Relaxed structures: P63/mmc NbSe2(0001) on Fm-3m TiC(100)

7 cells of NbSe2(0001) on 8 of TiC(100), with [1-100] along [011]; the film is strained by +1.9% and +0.9% in the plane and −0.9% along its normal. The learned potential PET-MAD placed the film on the substrate, for up to three pairs of terminations. DFT then relaxed up to 6 Å on each side of the interface, with the rest of the substrate held and the rest of the film rigid, and the same atoms of each slab alone.

The interface (48 C, 14 Nb, 28 Se and 48 Ti atoms), relaxed in r2SCAN+rVV10:
138
Lattice="-6.1178 0 0 -3.0589 -12.2356 0 0 0 36" pbc="T T F"
C -6.119 -9.177 6.532
C -3.06 -9.177 6.532
C -6.119 -6.118 6.532
C -3.06 -6.118 6.532
C -6.119 -3.059 6.532
C -3.06 -3.059 6.532
C -3.06 0 6.532
C -0.001 0 6.532
Ti -7.649 -10.706 6.632
Ti -4.59 -10.706 6.632
Ti -7.649 -7.647 6.632
Ti -4.59 -7.647 6.632
Ti -4.59 -4.588 6.632
Ti -1.531 -4.588 6.632
Ti -4.59 -1.529 6.632
Ti -1.531 -1.529 6.632
Ti -6.119 -12.234 8.721
Ti -3.06 -12.234 8.721
C -7.649 -10.707 8.705
C -4.59 -10.707 8.705
Ti -6.119 -9.175 8.721
Ti -3.06 -9.175 8.721
C -7.649 -7.648 8.705
C -4.59 -7.648 8.705
Ti -6.119 -6.116 8.721
Ti -3.06 -6.116 8.721
C -4.59 -4.589 8.705
C -1.531 -4.589 8.705
Ti -6.119 -3.057 8.721
Ti -3.06 -3.057 8.721
C -4.59 -1.53 8.705
C -1.531 -1.53 8.705
Ti -7.648 -10.704 10.866
Ti -4.589 -10.704 10.866
C -6.118 -9.178 10.858
C -3.059 -9.178 10.858
Ti -7.648 -7.645 10.866
Ti -4.589 -7.645 10.866
C -6.118 -6.119 10.858
C -3.059 -6.119 10.858
Ti -4.589 -4.586 10.866
Ti -1.531 -4.586 10.866
C -6.118 -3.06 10.858
C -3.059 -3.06 10.858
Ti -4.589 -1.527 10.866
Ti -1.531 -1.527 10.866
C -3.059 -0.001 10.858
C 0 -0.001 10.858
Ti -6.122 -12.233 13.024
C -7.65 -10.707 13.029
C -4.592 -10.707 13.03
Ti -6.121 -9.176 13.021
Ti -3.062 -9.179 13.022
C -7.65 -7.647 13.027
C -4.592 -7.647 13.028
Ti -6.121 -6.117 13.021
Ti -3.062 -6.115 13.022
C -4.592 -4.586 13.029
C -1.532 -4.587 13.029
Ti -6.121 -3.06 13.024
Ti -3.063 -3.054 13.024
C -4.592 -1.529 13.031
C -1.532 -1.529 13.031
Ti -0.003 -0.003 13.024
C -6.124 -12.232 15.197
Ti -7.658 -10.707 15.175
Ti -4.589 -10.708 15.175
C -6.124 -9.175 15.193
C -3.064 -9.179 15.184
Ti -7.661 -7.647 15.168
Ti -4.586 -7.647 15.169
C -6.124 -6.118 15.193
C -3.064 -6.116 15.183
Ti -4.588 -4.586 15.174
Ti -1.541 -4.586 15.173
C -6.124 -3.062 15.197
C -3.064 -3.054 15.193
Ti -4.594 -1.528 15.18
Ti -1.536 -1.53 15.179
C -0.006 -0.004 15.194
Ti -6.13 -12.204 17.311
C -7.657 -10.702 17.332
C -4.592 -10.7 17.334
Ti -6.128 -9.16 17.28
Ti -3.068 -9.187 17.324
C -7.662 -7.647 17.32
C -4.587 -7.646 17.324
Ti -6.127 -6.131 17.276
Ti -3.068 -6.11 17.323
C -4.591 -4.593 17.331
C -1.541 -4.593 17.331
Ti -6.129 -3.09 17.308
Ti -3.07 -3.035 17.325
C -4.595 -1.531 17.341
C -1.537 -1.528 17.342
Ti -0.011 -0.026 17.325
Se -6.149 -11.257 20.09
Se -3.083 -9.407 20.106
Se -6.163 -7.69 20.068
Se -3.083 -5.955 20.104
Se -6.152 -4.111 20.089
Se -3.082 -2.503 20.11
Se -6.146 -0.623 20.112
Nb -5.167 -9.434 21.72
Nb -5.169 -5.934 21.716
Nb -8.141 -11.159 21.762
Nb -2.02 -7.682 21.754
Nb -2.026 -4.21 21.762
Nb -5.119 -2.415 21.756
Nb -2.065 -0.713 21.761
Se -3.114 -9.417 23.346
Se -3.117 -5.948 23.346
Se -6.126 -11.188 23.384
Se -6.129 -7.681 23.38
Se -6.126 -4.174 23.381
Se -3.087 -2.466 23.376
Se -6.144 -0.663 23.376
Se -4.069 -11.164 26.367
Se -7.128 -9.416 26.367
Se -4.069 -7.668 26.367
Se -7.128 -5.92 26.367
Se -4.069 -4.172 26.367
Se -1.01 -2.424 26.367
Se -4.069 -0.676 26.367
Nb -8.152 -11.165 27.998
Nb -5.093 -9.417 27.998
Nb -2.034 -7.669 27.998
Nb -5.093 -5.921 27.998
Nb -2.034 -4.173 27.998
Nb -5.093 -2.425 27.998
Nb -2.034 -0.677 27.998
Se -4.071 -11.165 29.649
Se -7.13 -9.417 29.649
Se -4.071 -7.67 29.649
Se -7.13 -5.921 29.649
Se -4.071 -4.174 29.649
Se -1.012 -2.426 29.649
Se -4.071 -0.678 29.649

The strained slab of P63/mmc NbSe2(0001) alone (14 Nb and 28 Se atoms), relaxed in r2SCAN+rVV10:
42
Lattice="-6.1178 0 0 -3.0589 -12.2356 0 0 0 23.04" pbc="T T F"
Se -6.193 -11.174 6.72
Se -3.134 -9.427 6.72
Se -6.193 -7.679 6.72
Se -3.134 -5.931 6.72
Se -6.193 -4.183 6.72
Se -3.134 -2.435 6.72
Se -6.193 -0.687 6.72
Nb -8.23 -11.175 8.375
Nb -5.171 -9.427 8.375
Nb -2.112 -7.679 8.375
Nb -5.171 -5.931 8.375
Nb -2.112 -4.184 8.375
Nb -5.171 -2.436 8.375
Nb -2.112 -0.688 8.375
Se -6.194 -11.174 10.013
Se -3.135 -9.426 10.013
Se -6.194 -7.678 10.013
Se -3.135 -5.93 10.013
Se -6.194 -4.182 10.013
Se -3.135 -2.434 10.013
Se -6.194 -0.686 10.013
Se -4.145 -11.171 12.984
Se -7.204 -9.423 12.984
Se -4.145 -7.675 12.984
Se -7.204 -5.928 12.984
Se -4.145 -4.18 12.984
Se -1.086 -2.432 12.984
Se -4.145 -0.684 12.984
Nb -8.228 -11.172 14.615
Nb -5.169 -9.424 14.615
Nb -2.111 -7.676 14.615
Nb -5.169 -5.928 14.615
Nb -2.111 -4.181 14.615
Nb -5.169 -2.433 14.615
Nb -2.111 -0.685 14.615
Se -4.147 -11.173 16.266
Se -7.206 -9.425 16.266
Se -4.147 -7.677 16.266
Se -7.206 -5.929 16.266
Se -4.147 -4.181 16.266
Se -1.088 -2.433 16.266
Se -4.147 -0.685 16.266
